Relaxed structures: amorphous SiO2/HfO2 with an oxide layer of 50% Li and 50% Pr

Each slab has the added oxide between SiO2 below and HfO2 above. Learned potentials melted, quenched and relaxed it. DFT then relaxed only its middle, for up to 12 steps.

A slab (Hf24Li4O104Pr4Si24), relaxed in r2SCAN:
160
Lattice="10.5 0 0 0 10.5 0 0 0 29" pbc="T T F"
O 7.506 3.908 5.415
O 5.923 6.235 5.605
O 10.264 2.8 5.693
Si 8.931 3.667 6.201
O 4.933 3.802 6.248
Si 6.281 4.722 6.176
O 3.517 6.931 6.234
O 5.306 8.948 6.247
O 1.143 0.468 6.323
O 2.437 2.69 6.329
O 4.754 1.205 6.54
O 9.44 5.187 6.511
Si 5.055 7.336 6.471
Si 0.943 2.064 6.608
O 1.452 8.335 6.729
Si 3.985 2.627 6.878
O 1.377 5.684 7.054
Si 2.263 7.018 7.237
Si 4.836 10.209 7.205
Si 1.723 9.815 7.308
O 8.547 2.899 7.584
O 3.308 9.922 7.633
O 6.855 5.044 7.666
Si 10.419 5.594 7.732
O 5.298 7.05 8.058
O 0.447 2.175 8.178
O 3.798 2.827 8.482
O 10.167 6.987 8.509
O 5.816 10.239 8.511
Si 6.586 6.3 8.65
O 7.691 7.498 8.715
O 1.031 9.946 8.729
Si 9.658 3 8.763
O 2.628 7.058 8.817
O 10.247 4.505 8.915
Si 9.084 7.541 9.517
Si 6.273 0.432 9.917
O 5.713 1.965 10.011
Si 4.149 2.402 10.003
O 9.374 9.044 9.966
O 6.394 5.794 10.165
Si 0.441 9.55 10.195
O 9.26 2.617 10.308
Si 2.386 7.434 10.356
O 7.702 0.227 10.491
O 3.33 1.045 10.521
O 0.947 8.054 10.665
O 8.835 6.581 10.812
O 3.33 8.693 10.756
O 3.862 3.671 10.949
O 5.395 10.021 10.983
O 2.519 6.015 11.072
Si 3.812 10.143 11.247
O 0.588 0.185 11.268
Si 7.515 5.783 11.346
Li 9.216 0.46 11.599
O 7.712 4.226 11.722
Si 8.895 3.117 11.836
Si 3.202 4.823 11.898
Pr 7.359 8.861 12.132
Li 1.737 1.068 12.473
O 8.191 1.893 12.673
O 10.074 3.796 12.687
O 4.402 5.592 12.699
O 7.087 6.521 12.675
O 2.161 4.091 12.848
O 3.564 10.38 12.849
O 8.93 9.772 13.197
O 4.998 8.254 13.375
O 6.167 10.46 13.474
Si 7.017 1.369 13.797
Si 0.873 3.619 13.768
Si 4.186 6.852 13.815
O 0.964 2.018 13.93
O 5.847 2.437 13.939
O 2.648 7.174 13.916
Si 4.696 9.791 13.93
Pr 6.373 4.644 14.077
Pr 9.97 0.478 14.859
O 0.798 4.524 15.094
O 4.95 6.223 15.068
O 7.749 1.16 15.191
O 4.375 9.927 15.453
Pr 1.207 6.993 15.603
O 7.713 5.102 15.695
O 0.669 9.262 15.665
Li 6.063 1.654 16.058
Li 6.338 6.773 16.155
O 5.93 3.148 17.211
O 9.572 3.168 17.304
O 2.475 5.681 17.288
O 2.534 8.293 17.265
O 6.196 8.354 17.269
O 9.555 0.401 17.354
O 2.619 3.152 17.381
O 9.807 5.727 17.359
O 9.435 8.393 17.445
O 2.534 0.334 17.474
O 6.071 0.39 17.468
Hf 7.887 4.424 17.55
Hf 0.814 4.258 17.646
O 5.957 5.634 17.592
Hf 4.275 9.63 17.562
Hf 0.822 9.579 17.698
Hf 4.29 4.314 17.808
Hf 7.799 9.555 17.86
Hf 2.553 1.726 18.929
Hf 6.05 1.78 18.943
Hf 9.542 1.776 18.891
Hf 2.554 6.975 18.911
Hf 9.571 6.979 18.934
O 7.767 2.872 19.036
Hf 6.041 7.057 18.969
O 4.311 8.153 19.034
O 0.798 2.862 19.123
O 0.827 8.102 19.126
O 4.331 2.91 19.238
O 4.303 0.352 19.332
O 7.903 5.616 19.281
O 7.764 8.163 19.306
O 0.769 0.369 19.377
O 7.831 0.367 19.402
O 0.863 5.546 19.363
O 4.194 5.603 19.393
O 2.554 6.744 21.041
O 6.052 6.748 21.041
O 9.558 6.745 21.044
O 2.555 1.497 21.057
O 6.056 1.501 21.057
O 9.556 1.496 21.058
O 2.555 4.215 21.242
O 6.057 4.22 21.244
O 9.559 4.215 21.24
O 2.554 9.47 21.248
O 9.555 9.469 21.248
O 6.057 9.473 21.252
Hf 0.805 0.084 21.54
Hf 4.305 0.084 21.539
Hf 7.807 0.085 21.542
Hf 0.807 5.332 21.523
Hf 4.305 5.331 21.523
Hf 7.809 5.331 21.521
Hf 2.556 2.747 22.64
Hf 6.057 2.749 22.639
Hf 9.558 2.749 22.639
Hf 2.554 7.99 22.63
Hf 6.055 7.991 22.63
Hf 9.555 7.993 22.632
O 0.809 1.45 23.016
O 4.307 1.449 23.015
O 7.807 1.452 23.016
O 0.808 6.695 23
O 4.304 6.694 22.998
O 7.804 6.697 22.994
O 0.806 3.894 23.058
O 4.305 3.892 23.055
O 7.809 3.894 23.054
O 0.803 9.137 23.061
O 4.303 9.135 23.06
O 7.806 9.137 23.063

A slab (Hf24Li4O104Pr4Si24), relaxed in r2SCAN:
160
Lattice="10.5 0 0 0 10.5 0 0 0 29" pbc="T T F"
O 0.204 5.249 5.473
O 2.096 7.242 5.606
O 9.776 2.42 5.728
O 10 7.893 5.829
O 7.37 8.236 5.811
O 7.091 1.838 5.873
O 4.869 7.239 5.942
O 8.949 10.359 5.937
Si 0.604 6.722 6.094
Si 10.411 3.842 6.31
Si 8.625 1.405 6.36
Si 8.78 8.806 6.41
O 4.255 3.054 6.478
Si 3.409 7.758 6.451
O 3.461 9.398 6.476
Si 6.324 7.329 6.664
Si 5.748 2.313 6.761
O 1.421 3.504 6.893
O 7.015 5.874 6.853
O 9.135 4.276 7.223
O 5.224 0.851 7.282
Si 2.862 2.906 7.4
Si 3.783 0.12 7.507
O 2.651 1.291 7.469
O 6.499 3.457 7.633
Si 7.624 4.631 7.677
O 0.657 6.54 7.711
O 3.221 7.095 7.929
O 8.755 1.414 8.003
O 6.136 8.044 8.127
O 8.639 8.682 8.058
Si 1.826 6.92 8.752
O 3.176 3.6 8.858
Si 7.291 8.768 9.018
O 3.758 9.966 8.968
O 7.843 4.937 9.241
O 7.026 10.352 9.265
Si 7.86 1.27 9.401
O 5.242 4.879 9.554
O 1.196 7.984 9.717
O 6.799 2.474 9.795
Li 9.943 7.376 9.824
Si 3.666 4.68 9.899
O 2.604 5.906 9.902
Si 6.597 4.101 10.043
O 7.939 7.947 10.3
Si 3.607 10.222 10.596
O 8.851 1.3 10.661
O 3.366 1.331 10.79
O 0.049 6.089 11.175
O 5.072 9.725 11.241
O 3.497 3.984 11.322
O 5.787 7.075 11.429
O 2.535 9.439 11.455
O 6.494 4.246 11.648
Si 7.377 7.321 11.711
O 9.317 3.64 11.801
Si 3.384 2.483 11.922
Si 8.886 2.066 12.123
Si 9.678 5.195 12.149
Pr 2.004 7.367 12.143
Si 5.377 8.504 12.247
O 8.309 6.192 12.379
O 4.815 2.303 12.671
O 7.03 8.594 12.745
Si 6.157 3.188 12.839
O 7.411 2.173 12.856
O 2.103 2.548 12.907
O 9.699 1.097 13.066
O 4.27 8.059 13.286
Li 0.935 1.173 13.555
O 10.479 5.111 13.581
O 2.965 5.517 13.658
Li 8.561 10.153 13.67
O 5.873 4.051 14.207
Hf 1.808 4.175 14.244
O 1.308 8.122 14.582
Pr 5.156 6.599 15.012
O 5.46 1.271 15.164
Pr 9.949 6.646 15.423
O 5.841 9.015 15.415
O 9.381 9.425 15.419
O 0.524 1.369 15.477
O 2.933 2.719 15.501
Hf 4.973 3.128 15.733
O 7.581 6.087 15.663
O 1.101 5.11 15.864
Si 5.138 10.379 15.886
Si 10.115 0.198 16.109
O 3.494 10.246 16.058
Hf 2.173 8.656 16.238
O 4.109 4.799 16.44
O 3.399 7.191 16.447
Hf 2.177 1.713 17.064
O 6.449 3.441 17.119
O 8.944 0.713 17.16
Pr 7.512 8.746 17.228
O 0.843 10.232 17.22
O 6.016 0.152 17.337
Hf 2.442 5.534 17.393
O 5.974 6.976 17.409
O 1.02 7.318 17.353
Hf 7.347 5.367 17.579
O 1.609 3.531 17.744
O 8.918 6.651 17.82
O 8.828 3.864 17.991
O 3.812 1.534 18.11
Hf 7.68 2.076 18.094
O 3.821 8.953 18.708
O 9.113 9.003 18.917
O 3.586 5.756 19.023
Hf 4.907 0.085 19.074
Hf 10.29 0.093 19.123
Hf 0.029 3.488 19.053
Hf 4.891 7.272 19.074
Hf 10.39 7.364 19.055
O 1.16 1.704 19.343
O 9.148 1.842 19.439
Li 4.822 4.226 19.396
O 0.737 5.423 19.383
O 6.429 5.484 19.444
O 6.385 1.687 19.5
O 6.297 8.92 19.474
O 1.055 8.965 19.588
O 5.171 0.143 21.154
O 10.423 0.144 21.153
O 5.171 3.643 21.156
O 10.422 3.642 21.15
O 5.172 7.142 21.152
O 10.421 7.149 21.152
O 2.451 0.147 21.347
O 2.45 3.646 21.349
O 7.699 3.64 21.349
O 2.449 7.148 21.344
O 7.701 0.141 21.353
O 7.7 7.144 21.351
Hf 1.336 1.897 21.635
Hf 6.585 1.89 21.639
Hf 1.336 5.398 21.633
Hf 6.586 5.392 21.637
Hf 1.333 8.898 21.633
Hf 6.585 8.893 21.638
Hf 3.919 0.144 22.739
Hf 9.173 0.142 22.741
Hf 3.922 3.645 22.74
Hf 9.173 3.642 22.736
Hf 3.919 7.146 22.736
Hf 9.172 7.145 22.738
O 5.216 1.893 23.112
O 10.467 1.896 23.109
O 5.218 5.397 23.112
O 10.468 5.397 23.106
O 5.21 8.893 23.106
O 10.464 8.898 23.108
O 2.774 1.897 23.164
O 8.026 1.893 23.166
O 2.776 5.398 23.159
O 8.028 5.392 23.161
O 2.769 8.897 23.163
O 8.021 8.893 23.171

A slab (Hf24Li4O104Pr4Si24), relaxed in r2SCAN:
160
Lattice="10.5 0 0 0 10.5 0 0 0 28" pbc="T T F"
O 7.592 0.254 5.083
O 5.003 0.852 5.074
O 8.409 8.034 5.089
O 10.147 10.115 5.309
O 2.281 0.068 5.36
O 4.732 4.597 5.523
O 7.334 5.437 5.461
O 6.743 2.852 5.629
Si 8.635 9.6 5.611
Si 6.46 1.243 5.744
O 3.147 2.494 5.827
O 2.041 4.934 5.797
Si 3.574 0.929 5.872
O 9.927 5.965 5.894
Si 8.407 6.592 5.919
Si 6.264 4.363 6.079
Si 3.355 4.049 6.212
Si 0.918 10.482 6.258
Si 0.693 5.272 6.665
O 0.814 1.424 6.98
O 8.428 9.501 7.22
O 3.861 0.274 7.348
O 6.341 0.931 7.336
O 0.218 3.897 7.33
O 7.872 6.981 7.411
O 5.873 8.886 7.527
O 0.94 9.397 7.462
O 6.105 4.55 7.71
O 3.555 4.084 7.838
O 1.153 6.205 7.892
Si 7.405 8.448 7.916
Si 5.293 10.36 7.989
Si 0.314 2.493 8.071
O 9.287 2.164 8.464
Si 4.897 4.13 8.751
Si 0.443 9.411 9.03
O 1.309 2.524 9.34
O 5.22 2.697 9.446
Si 0.627 6.447 9.386
O 10.49 7.919 9.407
O 7.548 8.418 9.526
O 9.679 10.351 9.461
O 5.16 10.385 9.582
Si 9.037 1.297 9.807
O 4.88 5.256 9.896
O 1.708 9.837 9.952
O 10.106 5.333 10.066
O 7.502 1.52 10.232
O 1.726 6.226 10.604
Si 6.205 2.371 10.697
Si 0.955 2.36 10.905
O 9.917 1.877 11.05
Si 7.429 8.047 11.127
O 6.876 6.479 11.231
Si 5.184 10.221 11.191
Si 5.736 5.341 11.278
Si 0.598 5.299 11.422
O 6.395 3.796 11.473
Si 2.102 10.179 11.491
O 1.944 1.325 11.626
O 6.233 9.1 11.622
O 5.47 1.299 11.726
O 1.077 3.752 11.72
O 3.701 9.885 11.741
O 8.711 8.172 12.05
O 4.738 5.644 12.462
Li 0.094 7.943 12.614
O 1.36 9.386 12.639
O 0.068 5.96 12.744
Li 8.747 9.163 13.717
O 2.974 4.183 13.774
O 8.67 3.482 13.932
Si 3.958 5.493 13.901
Pr 4.589 2.341 14.021
O 7.646 0.195 14.206
O 3.227 6.89 14.235
Pr 0.987 2.967 14.337
Pr 8.704 6.055 14.274
O 5.133 10.093 14.344
O 2.736 1.25 14.434
Pr 2.937 9.388 14.544
O 7.236 8.149 14.586
O 5.158 4.778 14.827
Li 1.446 6.271 14.844
O 10.233 7.804 14.842
Si 6.604 9.593 14.876
Hf 8.255 1.968 15
O 10.149 1.191 15.147
O 0.168 4.925 15.33
O 6.295 2.133 15.753
O 6.45 9.843 16.54
O 3.226 5.623 16.641
O 3.983 2.689 16.802
O 8.939 2.741 16.839
O 1.046 2.819 16.826
O 8.775 6.245 16.761
Hf 10.062 8.06 16.795
O 3.808 9.929 16.769
Hf 4.967 4.693 16.868
O 9.047 9.864 16.858
O 1.099 9.49 17.032
Hf 5.153 0.955 17.071
O 5.91 6.411 17.067
Hf 10.434 0.933 17.17
Hf 10.404 4.646 17.274
Li 5.183 8.106 17.428
O 0.814 6.622 17.507
O 6.561 4.278 18.178
Hf 2.537 2.79 18.317
Hf 7.465 6.348 18.341
Hf 2.552 6.13 18.396
Hf 7.708 9.724 18.386
Hf 2.63 9.851 18.36
O 6.606 1.087 18.451
Hf 7.786 2.778 18.485
O 1.439 1.039 18.55
O 1.356 4.445 18.694
O 3.469 7.983 18.748
O 6.571 8.155 18.716
O 3.937 0.994 18.823
O 9.176 1.034 18.849
O 3.911 4.499 18.838
O 9.098 8.04 18.76
O 9.05 4.506 18.86
O 2.706 2.761 20.495
O 7.955 2.765 20.506
O 2.704 6.265 20.5
O 7.951 6.267 20.512
O 2.702 9.757 20.495
O 7.949 9.76 20.508
O 5.235 2.761 20.697
O 10.482 2.763 20.701
O 5.234 6.261 20.694
O 10.48 6.262 20.7
O 5.231 9.758 20.702
O 10.478 9.758 20.704
Hf 4.122 1.009 20.979
Hf 9.37 1.01 20.99
Hf 4.12 4.51 20.978
Hf 9.368 4.511 20.993
Hf 4.117 8.009 20.981
Hf 9.364 8.011 20.995
Hf 1.46 2.759 22.084
Hf 6.705 2.759 22.09
Hf 1.455 6.259 22.086
Hf 6.699 6.26 22.093
Hf 1.458 9.757 22.085
Hf 6.703 9.758 22.093
O 2.753 1.007 22.449
O 0.313 1.01 22.513
O 5.558 1.011 22.513
O 8 1.012 22.461
O 0.312 4.513 22.515
O 2.753 4.506 22.453
O 5.556 4.512 22.51
O 7.999 4.507 22.468
O 0.311 8.007 22.517
O 2.753 8.012 22.459
O 5.556 8.007 22.513
O 8 8.014 22.473

A slab (Hf24Li4O104Pr4Si24), relaxed in r2SCAN:
160
Lattice="10.5 0 0 0 10.5 0 0 0 29" pbc="T T F"
O 1.678 7.81 5.439
O 2.26 10.498 5.672
O 1.025 2.388 5.882
O 1.518 5.007 5.937
O 9.948 6.637 5.904
O 4.038 8.484 6.091
O 7.526 5.428 6.21
Si 1.042 6.544 6.221
Si 2.509 8.99 6.197
Si 2.102 1.363 6.547
O 3.497 2.172 6.537
O 5.747 3.474 6.612
O 9.637 4.157 6.63
O 5.216 6.1 6.572
O 5.687 0.768 6.697
Si 0.705 3.779 6.657
Si 9.001 5.64 6.759
Si 6.244 4.941 7.058
Si 4.938 7.596 7.1
Si 4.978 2.168 7.152
O 6.199 8.6 7.372
O 2.074 9.091 7.75
O 1.365 6.654 7.82
Si 6.011 10.142 7.838
O 1.629 1.094 8.096
O 0.963 3.523 8.259
O 8.922 6.267 8.251
O 7.383 0.137 8.506
O 4.189 7.248 8.468
O 9.574 1.588 8.555
O 6.573 4.87 8.665
Si 1.471 7.997 8.745
O 4.911 2.234 8.795
Si 0.591 2.062 8.899
O 4.709 10.22 8.864
O 10.448 8.305 9.172
Si 8.236 1.189 9.374
Si 9.47 7.067 9.526
O 7.505 2.601 9.607
Si 4.581 1.009 9.82
Si 6.946 4.039 10.035
Si 3.814 7.195 10.045
O 2.286 7.715 10.069
O 8.241 7.74 10.353
O 3.149 1.038 10.529
O 0.828 2.134 10.489
O 10.244 5.996 10.489
O 3.794 5.694 10.651
O 8.58 0.536 10.8
O 5.613 3.872 10.939
O 5.653 0.933 11.013
O 8.044 4.727 11.052
O 4.621 8.142 11.069
Si 2.193 2.035 11.348
O 2.92 3.479 11.513
Si 4.264 4.439 11.597
Si 9.444 5.269 11.734
Si 8.057 7.774 11.958
Si 8.474 0.308 12.368
O 6.649 7.382 12.479
Si 5.48 0.862 12.634
O 9.056 6.638 12.649
Si 4.085 8.469 12.587
O 8.688 9.19 12.595
O 10.384 4.401 12.66
O 2.51 8.282 12.673
O 1.851 1.374 12.79
O 4.79 9.898 13.03
O 7.105 0.827 13.087
O 9.676 1.137 13.116
O 4.4 4.878 13.12
Pr 1.855 5.882 13.211
O 4.671 2.046 13.306
Si 0.643 0.926 13.819
O 4.54 7.62 13.923
Pr 6.498 5.787 14.12
O 7.837 3.867 14.297
Li 1.942 8.61 14.409
O 0.737 9.982 14.438
O 0.657 2.112 14.9
O 0.948 7.091 14.885
Pr 3.184 2.777 14.96
O 2.193 4.681 15.033
Pr 9.553 8.291 14.962
O 7.119 9.046 14.994
Li 6.931 0.517 15.052
Hf 9.252 2.983 15.145
Hf 5.276 8.827 15.353
O 5.066 0.46 15.693
O 8.355 6.4 15.657
O 8.406 1.373 15.909
O 5.508 6.907 16.153
Li 1.501 6.076 16.267
O 9.638 3.885 16.949
O 3.889 3.945 17.055
O 3.844 9.095 17.09
O 9.825 9.292 17.14
O 6.719 4.697 17.45
Hf 8.623 5.69 17.401
Hf 4.731 0.404 17.615
Hf 8.685 0.433 17.649
Hf 4.805 5.721 17.58
O 6.733 10.029 17.595
O 2.918 1.425 17.691
Li 1.409 0.201 17.787
O 2.959 6.532 17.861
O 10.441 6.545 17.858
O 10.496 1.305 18.177
O 8.118 7.242 18.611
O 5.256 1.995 18.775
O 8.158 2.007 18.78
Hf 3.338 3.089 18.763
Hf 10.125 3.097 18.834
Hf 3.32 8.187 18.816
Hf 10.1 8.215 18.795
Hf 6.727 3.362 18.958
O 5.21 7.182 18.965
Hf 6.694 8.556 18.97
O 1.474 3.866 19.225
O 1.475 9.136 19.154
O 4.897 4.462 19.42
O 8.556 4.456 19.396
O 8.539 9.646 19.425
O 4.855 9.697 19.413
O 3.22 3.154 21.034
O 6.722 3.154 21.035
O 10.222 3.156 21.037
O 3.221 8.404 21.023
O 6.719 8.406 21.023
O 10.222 8.409 21.021
O 3.22 0.43 21.217
O 6.721 0.431 21.221
O 10.221 0.435 21.219
O 3.221 5.678 21.228
O 6.722 5.679 21.227
O 10.222 5.681 21.217
Hf 1.47 4.564 21.518
Hf 4.971 4.564 21.519
Hf 8.472 4.563 21.519
Hf 1.47 9.816 21.505
Hf 4.97 9.814 21.503
Hf 8.471 9.817 21.504
Hf 3.221 1.896 22.613
Hf 6.721 1.896 22.615
Hf 10.221 1.897 22.617
Hf 3.221 7.152 22.61
Hf 6.722 7.153 22.609
Hf 10.222 7.151 22.604
O 1.471 0.747 23.035
O 4.969 0.748 23.033
O 8.471 0.747 23.037
O 1.472 3.19 22.99
O 4.97 3.189 22.988
O 8.47 3.189 22.991
O 1.466 6.002 23.039
O 4.972 6.003 23.042
O 8.475 6.003 23.039
O 1.47 8.442 22.975
O 4.969 8.443 22.977
O 8.468 8.442 22.973

A slab (Hf24Li4O104Pr4Si24), relaxed in r2SCAN:
160
Lattice="10.5 0 0 0 10.5 0 0 0 29" pbc="T T F"
O 0.426 2.668 5.417
O 3.056 2.138 5.539
O 5.72 2.302 5.482
O 8.345 2.953 5.569
O 6.562 4.777 6.048
Si 6.883 3.196 6.177
Si 4.426 1.811 6.33
Si 9.728 3.36 6.277
Si 1.737 2.535 6.373
O 10.031 4.957 6.403
O 4.343 6.039 6.372
O 3.531 8.483 6.45
O 1.696 6.511 6.551
O 4.562 0.267 6.706
Si 3.181 6.99 6.952
O 1.871 3.975 7.141
Si 5.746 5.693 7.096
Si 0.891 5.282 7.243
O 1.403 1.349 7.449
O 6.633 6.939 7.584
Si 4.098 9.515 7.573
O 4.299 2.592 7.753
O 6.863 2.815 7.772
O 9.836 2.84 7.832
O 9.449 0.381 8.307
Si 0.095 1.511 8.404
O 5.412 4.876 8.458
O 5.341 8.984 8.462
Si 5.512 3.273 8.572
O 3.284 7.019 8.586
O 7.892 8.933 8.634
O 2.936 9.624 8.725
O 0.522 5.616 8.781
Si 6.588 8.017 8.789
Si 8.603 10.107 9.438
Si 2.782 8.219 9.577
O 0.578 1.737 9.95
O 1.282 7.838 10
O 5.579 2.885 10.126
Si 0.694 6.317 10.206
O 7.534 0.51 10.319
O 6.543 7.353 10.256
O 9.611 9.511 10.537
O 9.687 6.648 10.817
O 3.687 8.177 10.889
O 1.41 5.294 11.16
O 6.735 4.965 11.439
Si 1.113 1.748 11.505
Si 6.056 3.51 11.531
O 2.726 2.058 11.638
Si 6.58 6.577 11.663
Si 7.458 0.845 11.915
Li 10.38 4.4 11.939
Si 10.026 9.929 12.035
O 0.939 0.19 12.062
O 7.108 2.43 12.174
Si 9.485 7.048 12.373
O 0.304 2.711 12.48
O 4.752 3.667 12.491
O 5.212 6.866 12.488
Si 3.854 7.845 12.457
O 8.871 0.442 12.588
O 7.853 7.02 12.584
O 6.351 0.006 12.743
Si 3.534 2.619 12.923
Li 1.646 5.626 12.867
O 10.054 8.531 12.87
O 4.049 9.333 13.069
O 2.717 7.058 13.249
O 10.266 6.012 13.303
O 4.356 1.42 13.672
Si 5.017 10.445 13.663
O 2.713 3.419 14.027
Li 8.776 5.604 14.488
Pr 4.165 5.432 14.692
O 8.965 3.86 14.803
Pr 0.439 2.795 14.975
O 4.839 7.53 15.143
O 5.271 10.108 15.237
Pr 0.92 7.466 15.271
Pr 7.36 2.676 15.518
O 2.138 5.57 15.713
O 9.367 1.124 15.814
O 5.87 4.48 15.832
O 9.434 6.538 15.854
Si 4.351 8.825 15.866
O 2.757 9.178 15.887
Li 3.419 2.34 16.207
O 1.738 1.464 16.332
O 0.441 9.5 17.43
Hf 2.286 0.052 17.517
Hf 9.166 0.112 17.498
O 4.163 1.043 17.532
O 7.326 1.38 17.501
O 3.77 3.726 17.485
O 7.813 3.98 17.535
O 0.491 4.067 17.467
Hf 9.352 5.588 17.542
O 4.657 8.934 17.472
O 4.138 6.293 17.556
O 7.462 6.513 17.569
O 0.776 6.746 17.55
O 7.565 9.345 17.583
Hf 2.327 5.338 17.82
Hf 5.925 5.267 17.774
Hf 5.878 0.079 18.09
O 9.497 1.578 18.836
O 2.115 1.54 19.034
Hf 3.96 2.559 19.083
Hf 7.629 2.735 19.111
Hf 0.539 2.884 19.129
Hf 4.129 7.746 19.144
Hf 7.605 7.912 19.086
Hf 0.596 8.088 19.082
O 9.381 6.836 19.167
O 2.403 9.317 19.343
O 5.865 4.032 19.409
O 2.375 6.76 19.376
O 5.853 6.758 19.406
O 5.796 1.542 19.469
O 9.349 9.336 19.53
O 9.322 4.033 19.616
O 2.294 4.065 19.558
O 5.857 9.3 19.623
O 0.588 2.931 21.215
O 4.09 2.931 21.212
O 7.598 2.929 21.216
O 0.587 8.182 21.205
O 4.089 8.183 21.206
O 7.593 8.178 21.207
O 0.587 0.209 21.399
O 4.092 0.209 21.401
O 7.591 0.206 21.397
O 0.586 5.456 21.407
O 4.087 5.455 21.409
O 7.59 5.455 21.408
Hf 2.335 4.342 21.698
Hf 5.838 4.343 21.699
Hf 9.338 4.338 21.702
Hf 2.337 9.595 21.685
Hf 5.84 9.592 21.689
Hf 9.339 9.589 21.685
Hf 0.588 1.674 22.795
Hf 4.09 1.678 22.794
Hf 7.591 1.671 22.794
Hf 0.586 6.93 22.791
Hf 4.086 6.931 22.792
Hf 7.589 6.928 22.794
O 2.338 0.528 23.214
O 5.843 0.527 23.217
O 9.337 0.522 23.215
O 2.34 2.969 23.169
O 5.838 2.969 23.169
O 9.339 2.966 23.177
O 2.335 5.781 23.222
O 5.838 5.783 23.221
O 9.336 5.779 23.225
O 2.335 8.222 23.158
O 5.834 8.224 23.164
O 9.338 8.221 23.163

A slab (Hf24Li4O104Pr4Si24), relaxed in r2SCAN:
160
Lattice="10.5 0 0 0 10.5 0 0 0 28" pbc="T T F"
O 8.34 2.939 5.011
O 9.342 5.638 5.25
O 2.795 9.296 5.441
O 4.373 0.968 5.599
O 0.444 3.66 5.609
O 0.24 7.899 5.574
Si 9.357 4.074 5.697
O 2.63 5.498 5.715
O 7.881 7.636 5.971
O 5.598 9.187 6.021
O 5.832 3.13 6.139
Si 9.432 7.019 6.118
Si 4.148 9.952 6.146
O 2.979 3.093 6.216
Si 1.805 4.212 6.341
O 5.072 6.774 6.309
Si 1.552 8.604 6.314
Si 4.413 2.364 6.447
Si 7.42 2.819 6.419
Si 6.339 7.835 6.585
Si 3.541 6.37 6.764
O 8.438 3.956 7.095
O 2.469 7.542 7.178
O 0.802 9.751 7.177
O 7.462 1.465 7.352
O 9.897 6.681 7.658
O 3.784 10.035 7.739
O 1.189 4.68 7.798
O 4.423 2.023 8.036
O 3.766 5.393 8.038
O 6.7 7.83 8.163
Si 0.62 0.262 8.417
O 9.77 1.144 8.403
O 1.883 1.278 8.417
Si 3.447 0.871 8.6
Si 0.252 5.694 8.659
Si 8.202 1.289 8.807
O 7.99 10.229 9.276
O 9.573 4.841 9.433
Si 4.032 5.836 9.613
Si 6.696 7.3 9.706
O 0.691 9.883 9.749
O 5.612 6.144 9.779
O 3.345 7.289 9.93
O 7.729 2.155 10.079
O 0.999 6.003 10.078
O 3.506 0.665 10.181
O 7.971 6.66 10.477
O 6.613 8.657 10.644
O 3.671 4.763 10.749
Si 7.916 9.606 10.746
Si 10.333 5.006 10.882
O 9.352 8.676 11.119
O 5.785 0.869 11.282
Si 0.406 9.447 11.275
Si 3.038 7.853 11.419
Si 4.372 0.16 11.486
O 0.05 3.563 11.452
Si 7.224 1.636 11.6
Pr 1.678 2.09 11.646
O 1.505 8.347 11.643
O 4.111 9.074 11.639
O 8.038 0.208 11.901
Si 8.689 7.152 11.871
O 9.818 6.03 12.054
O 0.392 0.193 12.224
Si 3.592 5.021 12.458
O 3.179 6.675 12.519
O 3.571 0.924 12.622
O 7.35 2.676 12.747
O 2.381 3.977 12.725
Li 6.648 4.363 13.046
O 7.993 7.712 13.145
O 4.95 4.806 13.2
Li 0.41 0.404 14.214
O 1.872 1.76 14.198
Si 3.168 0.691 14.254
O 2.567 9.725 14.386
O 9.136 1.183 14.547
O 7.368 4.703 14.692
Hf 1.549 3.783 14.767
O 10.163 4.377 14.864
O 2.777 5.263 14.872
Li 8.694 5.983 14.933
Pr 8.189 9.666 14.854
O 4.508 1.126 14.96
Hf 8.329 2.993 15.05
Pr 2.104 7.504 14.984
O 10.297 8.431 15.109
Pr 5.295 4.884 15.937
O 6.729 2.51 16.219
O 6.48 9.91 16.586
O 1.376 3.453 16.683
O 6.356 6.91 16.658
O 3.697 7.044 16.668
O 4.024 3.031 16.871
O 9.142 3.107 16.93
O 8.999 6.413 16.866
O 1.04 6.474 16.867
O 9.147 9.953 16.946
Hf 5.09 1.314 16.953
O 3.905 10.075 17.026
Hf 10.163 8.155 17.143
Hf 10.363 4.789 17.337
Hf 5.146 8.402 17.337
Li 10.175 1.316 17.502
O 1.379 8.692 17.947
O 6.598 4.674 18.079
O 1.42 1.316 18.16
Hf 2.593 3.105 18.344
Hf 7.545 6.466 18.345
Hf 7.68 2.971 18.38
Hf 2.573 6.493 18.391
Hf 7.737 10.102 18.424
O 6.493 1.278 18.483
Hf 2.528 10.247 18.482
O 1.264 4.8 18.762
O 3.773 4.936 18.787
O 6.532 8.349 18.769
O 8.971 1.288 18.918
O 3.873 1.397 18.874
O 9.013 4.803 18.895
O 3.788 8.238 18.932
O 9.052 8.228 18.855
O 2.621 3.071 20.529
O 7.872 3.071 20.52
O 2.622 6.57 20.531
O 7.873 6.57 20.519
O 2.621 10.072 20.53
O 7.872 10.072 20.52
O 5.147 3.066 20.725
O 10.399 3.068 20.72
O 5.147 6.565 20.723
O 10.4 6.568 20.718
O 5.147 10.066 20.725
O 10.398 10.066 20.721
Hf 4.034 1.317 21.017
Hf 9.286 1.317 21.005
Hf 4.034 4.816 21.016
Hf 9.286 4.817 21.004
Hf 4.035 8.316 21.015
Hf 9.286 8.316 21.004
Hf 1.369 3.066 22.112
Hf 6.623 3.065 22.107
Hf 1.368 6.566 22.112
Hf 6.622 6.565 22.106
Hf 1.369 10.065 22.113
Hf 6.623 10.065 22.107
O 0.222 1.316 22.533
O 2.663 1.32 22.489
O 5.476 1.315 22.538
O 7.916 1.319 22.477
O 0.222 4.818 22.534
O 2.663 4.817 22.488
O 5.476 4.816 22.537
O 7.915 4.818 22.475
O 0.221 8.315 22.534
O 2.663 8.319 22.486
O 5.475 8.315 22.537
O 7.915 8.318 22.474
